Computed properties of FrLi2AgS2 (C2/m)

This crystal was derived from FrCu3S2 (P-3m1; itself a constructed crystal) by replacing Cu by Li, then replacing 33.3% of the Li by Ag in an ordered pattern.

Method
HSE06: hybrid DFT (VASP), gave the structure
r2SCAN: meta-GGA DFT (VASP), relaxed for itself
PET-MAD-S 1.6: machine-learned potential, relaxed for itself

Computing times, on virtual CPUs of a shared Intel Xeon server
Method | k-points | One run
HSE06 (VASP) | 2×2×2 | 3 min on 1 CPU
r2SCAN (VASP) | 5×5×4 | 4.7 min on 1 CPU
rSCAN (VASP) | 5×5×4 | 3.7 min on 1 CPU
PBE0 (VASP) | 3×3×2 | 2.1 min on 2 CPUs
HSE06+BSE (VASP) | 5×5×4 | 41 min on 16 CPUs
PET-MAD-S 1.6 | n/a | under 1 s on 1 CPU
One run is the wall time to compute the 6-atom cell from scratch, at fixed geometry with those k-points, plus any analysis of its bands, orbitals and charges, which differs between methods. Semilocal runs correct the energies, forces and stresses of HSE06 (VASP) for a coarse k-mesh, and a single run's time leaves them out. The time of a method with +BSE in its name includes its semilocal bands and screening, but not the run whose gap it borrows.

The formation energy's elemental references include the S8 molecule. Optical values are for the mean permittivity over polarisations, from direct transitions, broadened by 0.1 eV or more, and lack excitons, local fields and phonons. They have a k-mesh of their own (8×8×8), which can leave them a few per cent off. For HSE06 they come from its own bands, often on a coarser mesh. The onset of absorption is not the band gap. In tests on known crystals, it was typically 23% too low in PBEsol and 8% too low in r2SCAN, but 9% too high with the hybrid HSE06. The HSE06 k-mesh is coarse, which can put its gap about 0.1 eV off.

Structure
data_FrLi2AgS2
_symmetry_space_group_name_H-M 'C2/m'
_symmetry_Int_Tables_number 12
_cell_length_a 10.074
_cell_length_b 5.9
_cell_length_c 6.837
_cell_angle_alpha 90
_cell_angle_beta 90.42
_cell_angle_gamma 90
loop_
_atom_site_label
_atom_site_fract_x
_atom_site_fract_y
_atom_site_fract_z
S1 0.6752 0 0.2762
Ag1 0 0.5 0.5
Li1 0.25 0.25 0.5
Fr1 0 0 0

Properties
Property | Method and value
Band gap (eV) | HSE06 gives 3.44, r2SCAN gives 2.78
Formation energy (eV/atom) | HSE06 gives −0.918, r2SCAN gives −0.965, PET-MAD-S 1.6 gives −0.942
Volume per atom (Å³) | HSE06 gives 33.87, r2SCAN gives 32.78, PET-MAD-S 1.6 gives 32.89
Onset of strong absorption (10 per μm), in eV | HSE06 gives 4.18, r2SCAN gives 3.59

In HSE06 the gap is indirect; the valence edge is mainly S p and Ag d; the conduction edge is mainly Ag d and S s. HLE17 in the program VASP has no result, as it failed a test of convergence. Excitons were added by the Bethe-Salpeter equation (HSE06+BSE, in VASP), on r2SCAN bands moved rigidly to the gap of HSE06. In tests, such excitons' binding energies lay 10 to 90% above those of published calculations. The ions are held still. In a polar crystal their screening weakens the real binding, at times severalfold if it is well under 1 eV. The equation's k-mesh and limited bands can put its refractive index 5% off, or 10% near the absorption edge. HSE06's gap is often 1 to 3 eV too narrow in a wide-gap crystal, and about 1 eV in a thin film, which puts the excitons too low by as much, and an index up to 15% too high. In HSE06+BSE, the lowest direct exciton's binding energy is 0.93 eV and the mean refractive index at 589 nm is 2.14. The binding energy counts from the smallest direct gap, and that exciton is dark or weak.

Stability
At 0 K, PBEsol in the program VASP finds it unstable, with imaginary vibration at the zone centre (down to 67i cm⁻¹).